Relaxed structures: Fm-3m Na2S(111) on P-421m BaS3(100)

3 cells of Na2S(111) on 2 of BaS3(100), with [1-21] along [01-1]; the film is strained by +5.0% and +0.0% in the plane and −1.4% along its normal. The learned potential PET-MAD placed the film on the substrate, for up to three pairs of terminations. DFT then relaxed up to 6 Å on each side of the interface, with the rest of the substrate held and the rest of the film rigid, and the same atoms of each slab alone.

The interface (12 Ba, 30 Na and 51 S atoms), relaxed in r2SCAN+rVV10:
93
Lattice="4.1638 6.8689 0 -4.1638 6.8689 0 0 0 51.2" pbc="T T F"
S -2.028 8.303 6.514
S 2.135 8.303 6.514
S -0.908 7.006 7.65
S 3.255 7.006 7.65
Ba -0.02 3.363 7.985
Ba -0.02 10.231 7.985
S -2.027 5.71 8.9
S 2.137 5.71 8.9
S -2.176 9.037 10.056
S 1.987 9.037 10.056
Ba -0.027 6.821 11.215
Ba -0.027 13.69 11.215
S 0.856 3.409 11.283
S 0.856 10.277 11.283
S -2.177 4.665 12.476
S 1.986 4.665 12.476
S -1.986 8.1 13.448
S 2.177 8.1 13.448
Ba 0 3.434 14.679
S -0.864 6.869 14.679
S 3.3 6.869 14.679
Ba 0 10.303 14.679
S -1.987 5.638 15.91
S 2.177 5.638 15.91
S -2.177 9.072 16.883
S 1.987 9.072 16.883
Ba 0 0 18.114
S 0.864 3.434 18.114
Ba 0 6.869 18.114
S 0.864 10.303 18.114
S -2.177 4.665 19.344
S 1.986 4.665 19.344
S -1.986 8.1 20.317
S 2.177 8.1 20.317
S -0.866 6.863 21.549
S 3.301 6.851 21.529
Ba 0.012 3.417 21.57
Ba 0.017 10.261 21.589
S -1.981 5.621 22.799
S 2.162 5.626 22.763
S -2.149 9.05 23.764
S 1.969 9.066 23.881
Ba -0.01 13.715 24.815
S 0.894 3.515 24.917
Ba -0.045 6.773 25.031
S 0.843 10.321 25.133
S 2.1 4.73 26.089
S -2.156 4.741 26.325
Na 0.795 9.036 28.037
Na 0.476 4.021 28.07
Na -3.395 6.268 28.443
S -0.611 6.564 28.692
S -0.661 1.714 28.923
S -0.618 10.993 29.281
Na 2.047 6.369 29.834
Na -2.016 8.756 29.875
Na -2.058 4.021 29.972
Na -0.623 6.412 31.732
Na -0.621 1.745 31.761
Na -0.643 10.969 31.925
S -1.977 4.094 32.708
S 2.099 6.393 32.702
S -2.04 8.637 32.701
Na 0.741 4.084 33.606
Na -3.423 6.374 33.606
Na 0.741 8.663 33.606
Na -2.018 4.083 35.486
Na 2.146 6.373 35.486
Na -2.018 8.662 35.486
S 0.751 4.085 36.39
S -3.413 6.374 36.39
S 0.751 8.664 36.39
Na -0.647 1.795 37.294
Na -0.647 6.374 37.294
Na -0.647 10.953 37.294
Na 0.758 4.083 39.173
Na -3.405 6.373 39.173
Na 0.758 8.662 39.173
S -0.637 1.795 40.078
S -0.637 6.374 40.078
S -0.637 10.954 40.078
Na -2.027 4.081 40.978
Na 2.137 6.37 40.978
Na -2.027 8.66 40.978
Na -0.629 1.799 42.838
Na -0.629 6.378 42.838
Na -0.629 10.958 42.838
S -2.014 4.085 43.79
S 2.15 6.374 43.79
S -2.014 8.664 43.79
Na 0.76 4.084 44.592
Na -3.404 6.374 44.592
Na 0.76 8.663 44.592

The strained slab of Fm-3m Na2S(111) alone (30 Na and 15 S atoms), relaxed in r2SCAN+rVV10:
45
Lattice="4.1638 6.8689 0 -4.1638 6.8689 0 0 0 30.24" pbc="T T F"
Na 0.727 4.021 6.928
Na -3.433 6.312 6.946
Na 0.726 8.598 6.942
S -0.665 1.73 7.736
S -0.665 6.313 7.737
S -0.668 10.89 7.732
Na -2.053 4.02 8.676
Na 2.11 6.303 8.674
Na -2.048 8.611 8.674
Na -0.637 1.735 10.534
Na -0.637 6.316 10.536
Na -0.635 10.894 10.54
S -2.034 4.026 11.438
S 2.131 6.313 11.44
S -2.032 8.607 11.44
Na 0.735 4.026 12.327
Na -3.429 6.315 12.327
Na 0.735 8.605 12.327
Na -2.024 4.024 14.207
Na 2.14 6.314 14.207
Na -2.024 8.603 14.207
S 0.745 4.026 15.111
S -3.419 6.316 15.111
S 0.745 8.605 15.111
Na -0.653 1.736 16.014
Na -0.653 6.315 16.014
Na -0.653 10.894 16.014
Na 0.752 4.024 17.894
Na -3.412 6.314 17.894
Na 0.752 8.604 17.894
S -0.643 1.736 18.798
S -0.643 6.316 18.798
S -0.643 10.895 18.798
Na -2.033 4.022 19.699
Na 2.131 6.312 19.699
Na -2.033 8.601 19.699
Na -0.635 1.74 21.559
Na -0.635 6.32 21.559
Na -0.635 10.899 21.559
S -2.02 4.026 22.511
S 2.144 6.316 22.511
S -2.02 8.605 22.511
Na 0.754 4.026 23.312
Na -3.41 6.315 23.312
Na 0.754 8.605 23.312
